Relaxed structures: Pm-3m CsBr(110) on P63/mmc CaIn2P2(0001)

6 cells of CsBr(110) on 11 of CaIn2P2(0001), with [1-12] along [5-4-10]; the film is strained by +3.4% and −3.0% in the plane and −0.1% along its normal. The learned potential PET-MAD placed the film on the substrate, for up to three pairs of terminations. DFT then relaxed up to 6 Å on each side of the interface, with the rest of the substrate held and the rest of the film rigid, and the same atoms of each slab alone.

The interface (36 Br, 33 Ca, 36 Cs, 66 In and 66 P atoms), relaxed in r2SCAN+rVV10:
237
Lattice="-2.0178 10.4848 0 -14.1246 -3.4949 0 0 0 56" pbc="T T F"
In -12.107 -2.331 6.886
In -14.125 1.164 6.886
In -10.089 1.164 6.886
In -6.054 1.164 6.886
In -2.018 1.164 6.886
In -12.107 4.659 6.886
In -8.072 4.659 6.886
In -4.036 4.659 6.886
In -10.089 8.154 6.886
In -6.054 8.154 6.886
In -2.018 8.154 6.886
P -14.124 -1.163 8.142
P -10.088 -1.163 8.142
P -6.053 -1.163 8.142
P -12.106 2.332 8.142
P -8.07 2.332 8.142
P -4.035 2.332 8.142
P -14.124 5.827 8.142
P -10.088 5.827 8.142
P -6.053 5.827 8.142
P -2.017 5.827 8.142
P -4.035 9.322 8.142
Ca -14.123 -3.492 9.87
Ca -12.105 0.003 9.87
Ca -8.069 0.003 9.87
Ca -4.034 0.003 9.87
Ca -14.123 3.498 9.87
Ca -10.087 3.498 9.87
Ca -6.052 3.498 9.87
Ca -2.016 3.498 9.87
Ca -12.105 6.993 9.87
Ca -8.069 6.993 9.87
Ca -4.034 6.993 9.87
P -12.107 -2.33 11.687
P -14.125 1.165 11.687
P -10.089 1.165 11.687
P -6.053 1.165 11.687
P -2.018 1.165 11.687
P -12.107 4.66 11.687
P -8.071 4.66 11.687
P -4.036 4.66 11.687
P -10.089 8.155 11.687
P -6.053 8.155 11.687
P -2.018 8.155 11.687
In -14.125 -1.165 12.864
In -10.089 -1.165 12.864
In -6.053 -1.165 12.864
In -12.107 2.33 12.864
In -8.071 2.33 12.864
In -4.036 2.33 12.864
In -14.125 5.825 12.864
In -10.089 5.825 12.864
In -6.053 5.825 12.864
In -2.018 5.825 12.864
In -4.036 9.32 12.864
In -14.125 -1.165 15.644
In -10.089 -1.165 15.644
In -6.053 -1.165 15.644
In -12.107 2.33 15.644
In -8.071 2.33 15.644
In -4.036 2.33 15.644
In -14.125 5.825 15.644
In -10.089 5.825 15.644
In -6.053 5.825 15.644
In -2.018 5.825 15.644
In -4.036 9.32 15.644
P -12.107 -2.33 16.821
P -14.125 1.165 16.821
P -10.089 1.165 16.821
P -6.053 1.165 16.821
P -2.018 1.165 16.821
P -12.107 4.66 16.821
P -8.071 4.66 16.821
P -4.036 4.66 16.821
P -10.089 8.155 16.821
P -6.053 8.155 16.821
P -2.018 8.155 16.821
Ca -12.107 0 18.61
Ca -8.071 0 18.61
Ca -4.036 0 18.61
Ca 0 0 18.61
Ca -14.125 3.495 18.61
Ca -10.089 3.495 18.61
Ca -6.053 3.495 18.61
Ca -2.018 3.495 18.61
Ca -12.107 6.99 18.61
Ca -8.071 6.99 18.61
Ca -4.036 6.99 18.61
P -14.125 -1.165 20.398
P -10.089 -1.165 20.398
P -6.053 -1.165 20.398
P -12.107 2.33 20.398
P -8.071 2.33 20.398
P -4.036 2.33 20.398
P -14.125 5.825 20.398
P -10.089 5.825 20.398
P -6.053 5.825 20.398
P -2.018 5.825 20.398
P -4.036 9.32 20.398
In -12.107 -2.33 21.575
In -14.125 1.165 21.575
In -10.089 1.165 21.575
In -6.053 1.165 21.575
In -2.018 1.165 21.575
In -12.107 4.66 21.575
In -8.071 4.66 21.575
In -4.036 4.66 21.575
In -10.089 8.155 21.575
In -6.053 8.155 21.575
In -2.018 8.155 21.575
In -12.107 -2.33 24.355
In -14.125 1.165 24.355
In -10.089 1.165 24.355
In -6.053 1.165 24.355
In -2.018 1.165 24.355
In -12.107 4.66 24.355
In -8.071 4.66 24.355
In -4.036 4.66 24.355
In -10.089 8.155 24.355
In -6.053 8.155 24.355
In -2.018 8.155 24.355
P -14.125 -1.165 25.532
P -10.089 -1.165 25.532
P -6.053 -1.165 25.532
P -12.107 2.33 25.532
P -8.071 2.33 25.532
P -4.036 2.33 25.532
P -14.125 5.825 25.532
P -10.089 5.825 25.532
P -6.053 5.825 25.532
P -2.018 5.825 25.532
P -4.036 9.32 25.532
Ca -8.076 -0.017 27.32
Ca -4.05 -0.03 27.255
Ca -6.108 3.533 27.288
Ca -1.961 3.504 27.305
Ca -16.09 7.002 27.343
Ca -8.067 6.999 27.319
Ca -4.049 6.995 27.297
Ca -12.136 0.007 27.373
Ca -14.081 3.515 27.375
Ca -10.113 3.451 27.357
Ca -12.134 6.957 27.35
P -6.101 1.152 29.014
P -8.066 4.647 29.039
P -6.068 8.159 28.965
P -12.144 -2.345 29.092
P -10.062 1.149 29.148
P -14.113 1.173 29.111
P -12.128 4.628 29.137
P -1.942 1.176 29.217
P -4.104 4.715 29.209
P -10.021 8.132 29.176
P -2.014 8.207 29.195
In -4.069 2.298 29.76
In -10.101 -1.223 30.023
In -10.088 5.756 30.066
In -1.99 5.834 30.065
In -4.136 9.273 30.091
In -8.016 2.363 30.408
In -5.922 -1.134 30.54
In -6.238 5.963 30.545
In -12.093 2.283 30.576
In -14.061 5.868 30.617
In -14.005 -1.075 30.66
Br -10.019 -1.617 32.757
Br -2.148 6.097 32.801
Br -9.763 5.502 32.923
Br -4.392 9.445 32.905
Cs -2.43 2.657 33.553
Cs -9.716 1.745 33.656
Cs -13.022 3.978 33.748
Cs -13.219 -2.989 33.773
Cs -6.648 -1.529 33.975
Cs -5.57 5.739 34
Br -6.009 2.141 34.089
Br -13.144 0.486 34.312
Br -14.135 5.694 36.834
Cs -10.616 6.524 36.815
Cs -3.521 8.316 36.772
Cs -4.571 0.741 36.947
Br -1.075 1.471 36.881
Br -11.059 2.91 36.922
Br -7.065 7.405 36.87
Cs -11.607 -0.975 36.964
Br -8.141 -0.179 36.953
Cs -14.648 1.879 36.98
Cs -7.541 3.571 36.952
Br -3.974 4.523 36.953
Cs -13.63 -3.356 39.906
Br -10.099 -2.482 39.906
Cs -6.568 -1.608 39.906
Br -3.037 -0.735 39.906
Br -13.126 0.431 39.906
Cs -9.595 1.304 39.906
Br -6.064 2.178 39.906
Cs -2.532 3.052 39.906
Cs -12.621 4.217 39.906
Br -9.09 5.09 39.906
Cs -5.559 5.964 39.906
Br -2.028 6.838 39.906
Cs -11.613 -1.026 42.924
Br -8.081 -0.152 42.924
Cs -4.55 0.722 42.924
Br -1.019 1.596 42.924
Cs -14.639 1.887 42.924
Br -11.108 2.76 42.924
Cs -7.577 3.634 42.924
Br -4.046 4.508 42.924
Br -14.135 5.673 42.924
Cs -10.604 6.547 42.924
Br -7.072 7.42 42.924
Cs -3.541 8.294 42.924
Cs -13.62 -3.347 45.956
Br -10.095 -2.48 45.971
Cs -6.558 -1.6 45.956
Br -3.032 -0.732 45.971
Br -13.121 0.433 45.971
Cs -9.585 1.313 45.956
Br -6.059 2.18 45.971
Cs -2.522 3.06 45.956
Cs -12.611 4.225 45.956
Br -9.086 5.093 45.971
Cs -5.549 5.973 45.956
Br -2.023 6.84 45.971
Cs -11.608 -1.027 48.967
Br -8.083 -0.155 48.982
Cs -4.546 0.72 48.967
Br -1.02 1.592 48.982
Cs -14.635 1.885 48.967
Br -11.109 2.757 48.982
Cs -7.573 3.633 48.967
Br -4.047 4.505 48.982
Br -14.136 5.67 48.982
Cs -10.599 6.545 48.967
Br -7.074 7.417 48.982
Cs -3.537 8.293 48.967

The strained slab of Pm-3m CsBr(110) alone (36 Br and 36 Cs atoms), relaxed in r2SCAN+rVV10:
72
Lattice="-2.0178 10.4848 0 -14.1246 -3.4949 0 0 0 28.8" pbc="T T F"
Cs -13.639 -3.365 6.847
Br -13.142 0.404 6.827
Cs -9.598 1.277 6.845
Br -6.079 2.148 6.842
Cs -2.542 3.028 6.844
Cs -12.627 4.173 6.849
Br -9.101 5.073 6.832
Cs -5.564 5.939 6.845
Br -2.039 6.816 6.834
Br -12.131 7.974 6.838
Cs -8.594 8.848 6.848
Br -5.077 9.723 6.834
Br -8.092 -0.183 9.848
Br -1.032 1.57 9.846
Br -11.117 2.734 9.845
Br -4.058 4.483 9.848
Br -14.145 5.648 9.846
Cs -11.616 -1.051 9.855
Cs -4.556 0.699 9.86
Cs -14.657 1.861 9.858
Cs -7.592 3.605 9.86
Cs -10.615 6.517 9.858
Br -7.085 7.392 9.853
Cs -3.552 8.272 9.859
Br -13.137 0.404 12.897
Cs -9.606 1.277 12.897
Br -6.075 2.151 12.897
Cs -2.544 3.025 12.897
Cs -12.633 4.19 12.897
Br -9.102 5.063 12.897
Cs -5.571 5.937 12.897
Br -2.039 6.811 12.897
Cs -15.66 7.102 12.897
Br -12.128 7.976 12.897
Cs -8.597 8.85 12.897
Br -5.066 9.723 12.897
Cs -11.624 -1.053 15.915
Br -8.093 -0.179 15.915
Cs -4.562 0.695 15.915
Br -1.03 1.569 15.915
Cs -14.651 1.86 15.915
Br -11.119 2.734 15.915
Cs -7.588 3.607 15.915
Br -4.057 4.481 15.915
Br -14.146 5.646 15.915
Cs -10.615 6.52 15.915
Br -7.084 7.393 15.915
Cs -3.553 8.267 15.915
Cs -9.596 1.286 18.947
Cs -2.534 3.033 18.947
Cs -12.623 4.198 18.947
Cs -5.561 5.946 18.947
Cs -15.65 7.111 18.947
Cs -8.587 8.858 18.947
Br -13.133 0.406 18.962
Br -6.07 2.153 18.962
Br -9.097 5.066 18.962
Br -2.035 6.813 18.962
Br -12.124 7.978 18.962
Br -5.061 9.726 18.962
Cs -11.62 -1.054 21.959
Br -8.094 -0.182 21.973
Cs -4.557 0.693 21.959
Br -1.032 1.565 21.973
Cs -14.646 1.858 21.959
Br -11.121 2.73 21.973
Cs -7.584 3.606 21.959
Br -4.059 4.478 21.973
Br -14.148 5.643 21.973
Cs -10.611 6.518 21.959
Br -7.085 7.39 21.973
Cs -3.548 8.266 21.959
